Relaxed crystal structures

Tl2O3 (C2/m), relaxed in r2SCAN:
{"group": "C2/m", "cell": {"a": 12.808, "b": 3.533, "c": 6.965, "beta": 106.66}, "sites": [["Tl", "4i", 0.1277, 0, 0.8239], ["Tl", "4i", 0.351, 0, 0.6778], ["O", "4i", 0.2006, 0, 0.142], ["O", "4i", 0.4756, 0, 0.2108], ["O", "4i", 0.8354, 0, 0.4608]]}

Tl2O3 (R-3m), relaxed in r2SCAN:
{"group": "R-3m", "cell": {"a": 3.483, "c": 21.127}, "sites": [["Tl", "6c", 0, 0, 0.4041], ["O", "3a", 0, 0, 0], ["O", "6c", 0, 0, 0.2239]]}

Tl2O3 (Fddd), relaxed in r2SCAN:
{"group": "Fddd", "origin": 2, "cell": {"a": 9.459, "b": 6.732, "c": 19.998}, "sites": [["Tl", "16g", 0.125, 0.125, 0.0393], ["Tl", "16g", 0.125, 0.125, 0.3839], ["O", "16f", 0.125, 0.3489, 0.125], ["O", "32h", 0.1097, 0.3971, 0.4511]]}

Tl2O3 (Pnma), relaxed in r2SCAN:
{"group": "Pnma", "cell": {"a": 6.919, "b": 3.551, "c": 12.4}, "sites": [["Tl", "4c", 0.389, 0.25, 0.8734], ["Tl", "4c", 0.1208, 0.25, 0.101], ["O", "4c", 0.6674, 0.25, 0.9433], ["O", "4c", 0.1429, 0.25, 0.2724], ["O", "4c", 0.0864, 0.25, 0.9181]]}

Tl2O3 (Pmma), relaxed in r2SCAN:
{"group": "Pmma", "cell": {"a": 7.811, "b": 3.531, "c": 5.441}, "sites": [["Tl", "2a", 0, 0, 0], ["Tl", "2f", 0.25, 0.5, 0.4643], ["O", "2e", 0.25, 0, 0.2252], ["O", "4j", 0.0531, 0.5, 0.7514]]}

Tl2O3 (Fdd2), no spin, relaxed in r2SCAN:
{"group": "Fdd2", "cell": {"a": 15.471, "b": 10.936, "c": 3.407}, "sites": [["Tl", "16b", 0.0566, 0.1325, 0], ["O", "16b", 0.0799, 0.2594, 0.4615], ["O", "8a", 0, 0, 0.6209]]}

Tl2O3 (P21), relaxed in r2SCAN:
{"group": "P2_1", "cell": {"a": 9.294, "b": 3.515, "c": 9.41, "beta": 109.3}, "sites": [["Tl", "2a", 0.0388, 0, 0.1886], ["Tl", "2a", 0.1726, 0.1621, 0.5866], ["Tl", "2a", 0.3254, 0.8528, 0.9789], ["Tl", "2a", 0.4338, 0.3172, 0.3309], ["O", "2a", 0.0765, 0.7131, 0.4124], ["O", "2a", 0.0777, 0.9913, 0.9343], ["O", "2a", 0.2091, 0.6423, 0.7465], ["O", "2a", 0.2798, 0.8516, 0.2293], ["O", "2a", 0.4031, 0.2717, 0.5654], ["O", "2a", 0.4516, 0.3514, 0.0947]]}
